Relaxed point defects in V4SiC2 (Cmcm)

Each is one defect in a periodic cell, named by the atoms that it adds and removes. Nearby atoms may have rearranged, and its site needn't be the most stable one. Unless it was free, the lattice is the bulk crystal's, which may come from another functional.

One interstitial C atom (C21Si10V40), relaxed in r2SCAN with the lattice free:
71
Lattice="7.5633 -4.9353 0 7.5633 4.9353 0 0 0 10.269" pbc="T T T"
V 3.021 -0.02 0.022
V 6.044 0.004 0.001
V 9.067 0.027 0.016
V 12.09 0.004 0.001
V 7.55 4.915 0.022
C 4.547 -1.352 0.629
C 7.567 -1.341 0.604
C 10.567 -1.341 0.604
C 6.023 3.583 0.629
C 9.067 3.573 0.638
V 6.065 -2.598 1.108
V 9.067 -2.596 1.119
V 4.506 2.337 1.108
V 7.542 2.34 1.117
V 10.592 2.34 1.117
Si 7.554 -3.894 2.563
V 1.504 -0.815 2.563
V 4.541 -0.819 2.563
V 7.556 -0.802 2.563
V 10.577 -0.802 2.563
V 13.593 -0.819 2.563
Si 3.016 1.041 2.563
Si 6.03 1.055 2.563
Si 9.067 1.06 2.563
Si 12.104 1.055 2.563
V 6.065 -2.598 4.018
V 9.067 -2.596 4.007
V 4.506 2.337 4.018
V 7.542 2.34 4.009
V 10.592 2.34 4.009
C 4.547 -1.352 4.497
C 7.567 -1.341 4.522
C 10.567 -1.341 4.522
C 6.023 3.583 4.497
C 9.067 3.573 4.487
V 3.021 -0.02 5.103
V 6.044 0.004 5.125
V 9.067 0.028 5.109
V 12.09 0.004 5.125
V 7.55 4.915 5.103
C 9.067 -3.693 5.673
C 7.538 1.364 5.726
C 10.596 1.364 5.726
C 6.06 -3.616 5.753
C 4.51 1.32 5.753
V 4.583 -2.338 6.222
V 5.987 2.597 6.222
V 9.067 2.611 6.221
V 7.598 -2.388 6.262
V 10.535 -2.388 6.262
C 9.067 -2.468 7.697
Si 3.072 -1.156 7.697
Si 6.099 -1.038 7.697
Si 12.034 -1.038 7.697
Si 9.067 -0.711 7.697
V 1.504 0.588 7.697
V 4.529 0.765 7.697
V 13.605 0.765 7.697
V 7.495 0.957 7.697
V 10.639 0.957 7.697
Si 7.498 3.78 7.697
V 7.598 -2.388 9.133
V 10.535 -2.388 9.133
V 4.583 -2.338 9.172
V 5.987 2.597 9.172
V 9.067 2.611 9.173
C 6.06 -3.616 9.642
C 4.51 1.32 9.642
C 9.067 -3.693 9.721
C 7.538 1.364 9.668
C 10.596 1.364 9.668
